Relaxed surfaces of AgPd7O12 (Pm)

Miller indices refer to the conventional cell with roughly a = 6.2 Å, b = 3.1 Å, c = 25.4 Å, beta = 107.8°. A slab's termination, or an adsorbate's site, needn't be the most stable one. Unless it was free, the lattice is the bulk crystal's, which may come from another functional.

A (001) slab (2 Ag, 24 O and 14 Pd atoms, net moment 1.8 μB), relaxed in r2SCAN with the first 23 atoms held:
40
Lattice="3.0753 0 0 0 6.2297 0 0 0 36.9418" pbc="T T F"
O 0 1.56 11.719
O 0 5.659 13.205
O 1.538 2.964 13.416
Pd 0 1.815 14.237
Pd 1.538 4.923 14.24
O 1.538 0.653 15.055
O 0 4.184 15.272
O 0 2.091 16.756
Pd 1.538 0.892 17.181
Pd 0 3.99 17.211
O 0 5.91 17.618
O 1.538 1.177 19.168
O 0 3.77 19.172
Pd 1.538 2.938 20.165
Ag 0 6.05 20.164
O 0 2.108 21.155
O 1.538 4.693 21.171
O 0 6.188 22.701
Pd 0 1.876 23.11
Pd 1.538 4.982 23.161
O 0 3.778 23.597
O 0 1.636 25.032
O 1.538 5.23 25.308
O 0 1.362 7.292
O 1.538 4.841 7.591
Pd 1.538 0.618 8.305
Pd 0 3.742 8.336
O 1.538 2.568 9.139
O 0 6.075 9.333
O 0 3.97 10.869
Pd 1.538 2.762 11.28
Pd 0 5.877 11.274
Pd 1.538 0.948 26.087
Pd 0 4.03 26.075
O 1.538 2.896 26.802
O 0 0.309 27.17
O 0 4.151 28.782
Pd 1.538 2.995 29.305
Ag 0 6.152 29.318
O 0 1.888 29.912

A (001) slab (2 Ag, 24 O and 14 Pd atoms, net moment 1.8 μB), relaxed in r2SCAN with the first 23 atoms held:
40
Lattice="3.0753 0 0 0 6.2297 0 0 0 36.938" pbc="T T F"
O 1.538 0.949 11.625
O 0 4.539 11.907
O 0 2.375 13.349
Pd 1.538 1.163 13.805
Pd 0 4.287 13.83
O 0 6.196 14.28
O 0 4.066 15.767
O 1.538 1.371 15.977
Pd 0 0.222 16.799
Pd 1.538 3.329 16.801
O 1.538 5.29 17.616
O 0 2.59 17.833
O 0 0.497 19.317
Pd 1.538 5.528 19.742
Pd 0 2.397 19.773
O 0 4.316 20.179
O 0 2.177 21.734
O 1.538 5.814 21.729
Pd 1.538 1.345 22.726
Ag 0 4.456 22.725
O 0 0.515 23.717
O 1.538 3.1 23.732
O 0 4.594 25.263
O 0 4.287 7.03
Ag 0 0.024 7.621
Pd 1.538 3.182 7.64
O 0 2.024 8.161
O 0 5.874 9.771
O 1.538 3.279 10.135
Pd 0 2.144 10.861
Pd 1.538 5.228 10.851
Pd 0 0.285 25.674
Pd 1.538 3.386 25.711
O 0 2.182 26.115
O 0 0.077 27.613
O 1.538 3.621 27.838
Pd 0 2.437 28.626
Pd 1.538 5.563 28.655
O 1.538 1.334 29.359
O 0 4.849 29.686
